Relaxed surfaces of TaC (P63/mmc)

Miller indices refer to the conventional cell with roughly a = 3.1 Å, c = 15.7 Å. A slab's termination, or an adsorbate's site, needn't be the most stable one. Unless it was free, the lattice is the bulk crystal's, which may come from another functional.

A (10-10) slab (24 C and 24 Ta atoms), relaxed in r2SCAN:
48
Lattice="3.1336 0 0 0 15.6546 0 0 0 28.469" pbc="T T F"
Ta 0 11.741 7.771
C 1.567 10.341 8.353
C 1.567 13.141 8.353
Ta 0 9.188 9.408
Ta 0 14.294 9.408
C 1.567 0.003 10.148
C 1.567 7.824 10.148
Ta 1.567 11.741 10.228
C 0 10.38 11.091
C 0 13.102 11.091
Ta 0 1.195 11.174
Ta 0 6.632 11.174
C 1.567 2.544 11.891
C 1.567 5.284 11.891
Ta 1.567 9.168 12.068
Ta 1.567 14.314 12.068
Ta 0 3.914 12.733
C 0 0.006 12.856
C 0 7.821 12.856
Ta 0 11.741 12.934
Ta 1.567 1.285 13.807
Ta 1.567 6.543 13.807
C 1.567 10.423 13.859
C 1.567 13.059 13.859
C 0 2.595 14.61
C 0 5.232 14.61
Ta 0 9.112 14.661
Ta 0 14.37 14.661
Ta 1.567 3.914 15.535
C 1.567 7.833 15.613
C 1.567 15.649 15.613
Ta 1.567 11.741 15.736
Ta 0 1.34 16.401
Ta 0 6.487 16.401
C 0 10.371 16.578
C 0 13.111 16.578
Ta 1.567 9.023 17.294
Ta 1.567 14.459 17.294
C 1.567 2.553 17.378
C 1.567 5.275 17.378
Ta 0 3.914 18.241
C 0 7.831 18.321
C 0 15.651 18.321
Ta 1.567 1.361 19.061
Ta 1.567 6.467 19.061
C 0 2.514 20.116
C 0 5.313 20.116
Ta 1.567 3.914 20.698

A (10-11) slab (24 C and 24 Ta atoms), relaxed in r2SCAN with the first 24 atoms held:
48
Lattice="3.1336 0 0 1.5668 15.8881 0 0 0 28.4855" pbc="T T F"
Ta 1.567 5.342 11.676
Ta 3.134 10.641 11.677
C 3.134 1.295 11.893
C 1.567 9.162 12.338
C 3.134 14.497 12.345
C 3.134 3.945 12.352
C 1.567 11.812 12.798
Ta 1.567 2.466 13.014
Ta 3.134 7.765 13.014
Ta 1.567 15.632 13.46
C 1.567 6.322 13.682
Ta 3.134 12.9 13.905
Ta 3.134 4.879 14.35
Ta 1.567 10.178 14.351
C 1.567 0.832 14.567
C 1.567 3.482 15.026
C 3.134 8.698 15.012
C 1.567 14.034 15.019
C 3.134 11.348 15.472
Ta 3.134 2.002 15.688
Ta 1.567 7.301 15.688
Ta 3.134 15.168 16.134
C 3.134 5.858 16.356
Ta 1.567 12.436 16.578
C 1.567 12.579 7.743
Ta 3.134 13.643 8.63
Ta 1.567 11.097 9.144
C 3.134 9.542 9.536
C 1.567 14.977 9.678
C 3.134 12.259 10.171
Ta 1.567 8.284 10.42
Ta 1.567 0.093 10.873
C 3.134 6.742 10.928
Ta 1.567 13.343 11.28
Ta 1.567 4.437 16.95
Ta 3.134 9.589 16.928
C 3.134 0.348 17.263
C 3.134 3.054 17.712
C 1.567 8.335 17.744
C 3.134 13.512 17.746
Ta 3.134 6.79 18.23
Ta 1.567 1.553 18.335
Ta 1.567 14.75 18.706
C 1.567 5.449 19.055
Ta 3.134 3.971 19.559
C 3.134 15.738 19.937
C 1.567 2.635 20.396
Ta 3.134 1.147 20.732

A (10-12) slab (24 C and 24 Ta atoms), relaxed in r2SCAN:
48
Lattice="3.1336 0 0 0 16.5688 0 0 0 27.6939" pbc="T T F"
C 1.567 11.746 7.71
Ta 0 12.656 8.737
Ta 1.567 10.093 8.899
C 0 8.521 9.04
Ta 1.567 7.143 9.709
C 1.567 13.855 9.93
C 0 5.587 9.996
C 0 11.096 10.093
Ta 1.567 4.12 10.567
C 0 2.521 10.797
Ta 0 14.757 11.124
Ta 1.567 1.136 11.377
Ta 0 9.308 11.354
Ta 1.567 12.011 11.365
C 1.567 7.72 11.706
Ta 0 6.262 12.262
C 1.567 4.719 12.523
C 0 13.048 12.51
C 1.567 15.717 12.46
C 1.567 10.276 12.654
Ta 0 3.222 13.036
C 1.567 1.694 13.379
Ta 1.567 13.99 13.722
Ta 0 0.096 13.803
Ta 1.567 8.472 13.89
Ta 0 11.146 13.972
C 0 6.874 14.315
Ta 1.567 5.346 14.658
C 0 14.861 15.04
C 0 3.849 15.171
C 0 9.42 15.234
C 1.567 12.089 15.184
Ta 1.567 2.306 15.432
C 0 0.848 15.988
Ta 0 7.432 16.317
Ta 0 13.126 16.329
Ta 1.567 15.829 16.34
Ta 1.567 10.38 16.57
C 1.567 6.047 16.897
Ta 0 4.448 17.127
C 1.567 14.04 17.601
C 1.567 2.981 17.698
C 0 11.282 17.764
Ta 0 1.425 17.985
C 1.567 0.047 18.653
Ta 0 15.044 18.795
Ta 1.567 12.481 18.957
C 0 13.391 19.984

A (20-21) slab (48 C and 48 Ta atoms), relaxed in r2SCAN with the first 54 atoms held:
96
Lattice="3.1336 0 0 1.5668 31.4266 0 0 0 29.4287" pbc="T T F"
Ta 1.567 8.71 11.731
C 1.567 30.958 11.843
Ta 3.134 21.779 11.956
Ta 3.134 3.43 12.181
Ta 1.567 13.903 12.181
C 3.134 25.641 12.291
C 3.134 7.329 12.519
C 1.567 17.765 12.516
C 3.134 28.321 12.523
C 1.567 20.444 12.748
Ta 1.567 0.756 12.858
Ta 3.134 11.228 12.857
Ta 1.567 24.307 13.083
C 3.134 15.127 13.195
Ta 1.567 5.948 13.308
Ta 3.134 19.026 13.533
Ta 1.567 29.499 13.533
C 1.567 9.811 13.642
C 3.134 1.934 13.868
C 1.567 12.49 13.875
C 3.134 22.926 13.871
C 3.134 4.614 14.1
Ta 1.567 16.352 14.209
Ta 3.134 26.825 14.209
Ta 3.134 8.476 14.435
C 3.134 30.724 14.547
Ta 1.567 21.544 14.659
Ta 1.567 3.196 14.885
Ta 3.134 13.668 14.885
C 1.567 25.407 14.994
C 1.567 7.095 15.223
C 3.134 17.531 15.22
C 1.567 28.086 15.226
C 3.134 20.21 15.452
Ta 3.134 0.522 15.561
Ta 1.567 10.994 15.561
Ta 3.134 24.072 15.787
C 1.567 14.893 15.899
Ta 3.134 5.714 16.011
Ta 1.567 18.792 16.237
Ta 3.134 29.264 16.237
C 3.134 9.576 16.346
C 1.567 1.7 16.571
C 3.134 12.256 16.578
C 1.567 22.691 16.575
C 1.567 4.38 16.804
Ta 3.134 16.118 16.913
Ta 1.567 26.59 16.913
Ta 1.567 8.242 17.138
C 1.567 30.489 17.251
Ta 3.134 21.31 17.363
Ta 3.134 2.962 17.589
Ta 1.567 13.434 17.588
C 3.134 25.172 17.698
Ta 3.134 11.652 7.744
C 1.567 10.192 8.194
C 1.567 13.01 8.431
Ta 3.134 8.926 9.132
Ta 3.134 27.262 9.098
Ta 3.134 14.096 9.576
C 1.567 25.809 9.557
C 1.567 7.491 9.778
C 1.567 28.617 9.789
Ta 1.567 11.445 10.17
C 1.567 15.409 10.445
Ta 3.134 24.55 10.498
Ta 3.134 6.217 10.733
C 3.134 10.011 10.898
Ta 3.134 29.673 10.946
C 3.134 12.745 11.141
C 1.567 23.088 11.079
C 1.567 4.696 11.328
Ta 1.567 27.044 11.527
Ta 3.134 16.489 11.605
C 3.134 6.91 18
C 1.567 17.26 17.959
C 3.134 27.876 17.967
Ta 1.567 0.31 18.216
C 1.567 19.993 18.191
Ta 1.567 23.763 18.374
Ta 1.567 5.425 18.636
C 3.134 14.567 18.684
Ta 3.134 18.549 18.926
Ta 1.567 29.147 18.855
C 3.134 1.485 19.228
C 3.134 22.499 19.331
Ta 1.567 15.901 19.524
C 3.134 4.246 19.629
Ta 1.567 21.058 19.965
C 3.134 30.256 19.96
Ta 1.567 2.734 20.15
C 3.134 16.986 20.664
Ta 3.134 0.246 20.887
C 3.134 19.797 20.906
Ta 1.567 18.343 21.356
C 1.567 1.384 21.677
